Relaxed structures: Nb4GaSb2

Films of Nb4GaSb2 with (101) faces were cut to different thicknesses. Each has the bulk's composition, and bare surfaces. Indices refer to the conventional cell of the ordered crystal (I4/mcm). The in-plane lattice was held at the bulk's, and all atoms relaxed.

Nb4GaSb2 (I4/mcm), relaxed in PBEsol:
{"group": "I4/mcm", "cell": {"a": 10.354, "c": 4.956}, "sites": [["Ga", "4a", 0, 0, 0.25], ["Nb", "16k", 0.0875, 0.2114, 0], ["Sb", "8h", 0.1406, 0.3594, 0.5]]}

The (101) surface of Nb4GaSb2 (I4/mcm), 4.5 Å film, relaxed in r2SCAN:
14
Lattice="7.8205 0.0055 0 -0.7983 7.7796 0 0 0 16.6879" pbc="T T F"
Sb 4.824 0.315 6.542
Sb 1.779 2.916 6.494
Nb 2.589 5.55 7.099
Ga 0.151 6.556 7.078
Nb 7.45 1.015 7.597
Nb 5.508 5.794 7.596
Nb 2.332 0.707 8.191
Nb 0.082 4.174 8.497
Nb 2.785 3.872 9.091
Nb 3.928 6.873 9.092
Ga 1.465 6.105 9.61
Nb 6.848 7.117 9.589
Sb 5.411 4.572 10.146
Sb 0.636 1.965 10.194

The (101) surface of Nb4GaSb2 (I4/mcm), 4.5 Å film, relaxed in PBEsol:
14
Lattice="7.7292 0 0 -0.7943 7.6882 0 0 0 16.6879" pbc="T T F"
Sb 1.801 2.865 6.494
Sb 4.752 0.335 6.57
Ga 0.134 6.488 7.038
Nb 2.56 5.489 7.127
Nb 7.365 1.027 7.601
Nb 5.425 5.702 7.586
Nb 2.297 0.694 8.218
Nb 0.086 4.128 8.47
Nb 2.747 3.795 9.086
Nb 3.893 6.808 9.102
Nb 6.758 7.022 9.561
Ga 1.454 6.022 9.65
Sb 5.36 4.488 10.118
Sb 0.582 1.958 10.194

The (101) surface of Nb4GaSb2 (I4/mcm), 6.7 Å film, relaxed in r2SCAN:
21
Lattice="7.8205 0.0055 0 -0.7983 7.7796 0 0 0 18.9229" pbc="T T F"
Sb 2.163 2.924 6.65
Nb 5.708 6.135 6.946
Ga 0.472 6.807 6.958
Nb -0.071 1.285 7.384
Nb 2.891 5.539 7.469
Sb 4.935 0.479 7.619
Nb 0.044 4.3 8
Nb 2.318 0.829 8.812
Sb 5.18 4.237 8.838
Nb 6.594 6.963 9.325
Ga 1.299 6.067 9.461
Nb 2.444 3.647 9.598
Sb -0.122 1.961 10.085
Nb 3.804 6.549 10.111
Nb -0.33 4.638 10.923
Sb 3.985 1.335 11.304
Nb 4.504 4.219 11.539
Nb 0.61 7.597 11.454
Nb 1.711 2.68 11.977
Ga 2.12 5.321 11.965
Sb 5.904 6.609 12.273

The (101) surface of Nb4GaSb2 (I4/mcm), 6.7 Å film, relaxed in PBEsol:
21
Lattice="7.7292 0 0 -0.7943 7.6882 0 0 0 18.9229" pbc="T T F"
Sb 2.141 2.859 6.649
Nb 5.59 6.103 7.006
Ga 0.448 6.765 6.954
Nb -0.125 1.308 7.426
Nb 2.851 5.474 7.46
Sb 4.824 0.541 7.666
Nb 0.06 4.265 7.988
Sb 5.128 4.114 8.8
Nb 2.259 0.845 8.85
Nb 6.516 6.868 9.354
Ga 1.295 6.012 9.461
Nb 2.405 3.605 9.569
Sb -0.192 1.941 10.123
Nb 3.786 6.44 10.073
Nb -0.316 4.604 10.935
Sb 4.014 1.272 11.257
Nb 4.491 4.116 11.497
Nb 0.6 7.504 11.463
Nb 1.738 2.605 11.917
Ga 2.132 5.247 11.969
Sb 5.801 6.53 12.273

The (101) surface of Nb4GaSb2 (I4/mcm), 8.9 Å film, relaxed in r2SCAN:
28
Lattice="7.8205 0.0055 0 -0.7983 7.7796 0 0 0 21.1579" pbc="T T F"
Sb 2.192 2.94 6.64
Ga 0.401 6.758 6.901
Nb 5.716 5.973 6.954
Nb -0.036 1.295 7.348
Sb 5.019 0.443 7.471
Nb 2.817 5.532 7.509
Nb -0.003 4.24 8.031
Nb 2.389 0.719 8.609
Sb 5.174 4.3 9.058
Nb 6.513 7.024 9.257
Nb 2.4 3.637 9.531
Ga 1.129 6.039 9.491
Nb 3.674 6.654 10.017
Sb 0.13 1.929 10.112
Sb 3.891 1.504 11.046
Nb -0.451 4.558 11.141
Nb 0.823 7.575 11.627
Ga 2.093 5.173 11.667
Nb 4.53 4.193 11.901
Sb 5.869 6.918 12.1
Nb 1.631 2.714 12.549
Nb 3.226 6.972 13.127
Nb 0.406 5.681 13.649
Sb 6.823 2.995 13.687
Nb 4.057 2.138 13.81
Nb 5.327 5.245 14.203
Ga 2.821 4.454 14.257
Sb 1.829 0.493 14.518

The (101) surface of Nb4GaSb2 (I4/mcm), 8.9 Å film, relaxed in PBEsol:
28
Lattice="7.7292 0 0 -0.7943 7.6882 0 0 0 21.1579" pbc="T T F"
Sb 2.177 2.902 6.67
Ga 0.394 6.698 6.896
Nb 5.616 5.917 6.986
Nb -0.061 1.297 7.369
Sb 4.94 0.488 7.528
Nb 2.79 5.483 7.525
Nb -0.019 4.202 8.025
Nb 2.352 0.723 8.64
Sb 5.104 4.206 9.058
Nb 6.432 6.944 9.267
Nb 2.365 3.577 9.543
Ga 1.115 5.967 9.497
Nb 3.644 6.564 10.022
Sb 0.089 1.917 10.124
Sb 3.882 1.472 11.034
Nb -0.467 4.513 11.136
Nb 0.813 7.5 11.615
Ga 2.063 5.11 11.661
Nb 4.474 4.134 11.891
Sb 5.802 6.872 12.099
Nb 1.62 2.666 12.518
Nb 3.196 6.875 13.133
Sb 6.761 2.901 13.63
Nb 0.387 5.595 13.633
Nb 4.033 2.092 13.789
Nb 5.291 5.161 14.172
Ga 2.783 4.38 14.262
Sb 1.795 0.487 14.488

The (101) surface of Nb4GaSb2 (I4/mcm), 11.2 Å film, relaxed in r2SCAN:
35
Lattice="7.8205 0.0055 0 -0.7983 7.7796 0 0 0 23.3929" pbc="T T F"
Sb 2.211 2.955 6.659
Nb 5.753 5.996 6.907
Ga 0.461 6.75 6.917
Nb -0.016 1.263 7.289
Sb 5.047 0.447 7.518
Nb 2.885 5.545 7.522
Nb 0.004 4.246 8.017
Nb 2.425 0.743 8.624
Sb 5.161 4.305 8.994
Nb 6.544 7.01 9.252
Ga 1.19 6.055 9.454
Nb 2.448 3.639 9.581
Sb 0.119 1.927 10.013
Nb 3.726 6.669 10.074
Nb -0.45 4.543 10.975
Sb 3.895 1.465 11.181
Nb 0.743 7.607 11.561
Ga 2.05 5.285 11.696
Nb 4.494 4.224 11.832
Sb 5.881 6.734 12.212
Nb 1.569 2.722 12.418
Nb 3.255 7.095 13.318
Sb 6.729 3.024 13.38
Nb 0.372 5.512 13.812
Ga 2.904 4.508 13.939
Nb 4.102 2.153 14.141
Sb 1.554 0.499 14.399
Nb 5.314 5.197 14.769
Nb 1.227 3.143 15.376
Nb 2.223 6.143 15.871
Sb 4.75 7.774 15.875
Nb 6.082 2.822 16.104
Nb 3.175 1.262 16.486
Ga 3.671 3.855 16.476
Sb -0.284 5.205 16.734

The (101) surface of Nb4GaSb2 (I4/mcm), 11.2 Å film, relaxed in PBEsol:
35
Lattice="7.7292 0 0 -0.7943 7.6882 0 0 0 23.3929" pbc="T T F"
Sb 2.196 2.92 6.697
Ga 0.441 6.695 6.917
Nb 5.643 5.94 6.954
Nb -0.043 1.282 7.32
Nb 2.846 5.497 7.54
Sb 4.965 0.498 7.579
Nb -0.018 4.207 8.019
Nb 2.384 0.748 8.665
Sb 5.086 4.21 9.01
Nb 6.456 6.931 9.273
Ga 1.168 5.982 9.467
Nb 2.402 3.579 9.593
Sb 0.065 1.918 10.04
Nb 3.689 6.587 10.075
Nb 7.258 4.503 10.987
Sb 3.884 1.443 11.173
Nb 0.719 7.528 11.554
Ga 2.023 5.222 11.696
Nb 4.451 4.162 11.839
Sb 5.802 6.685 12.22
Nb 1.565 2.667 12.406
Nb 3.21 7.019 13.318
Sb 6.667 2.935 13.353
Nb 0.35 5.43 13.8
Ga 2.867 4.449 13.926
Nb 4.062 2.119 14.12
Sb 1.496 0.476 14.383
Nb 5.265 5.121 14.728
Nb 1.224 3.087 15.374
Sb 4.751 7.662 15.814
Nb 2.212 6.068 15.852
Nb 6.046 2.762 16.073
Nb 3.16 1.209 16.439
Ga 3.651 3.799 16.476
Sb -0.284 5.157 16.696
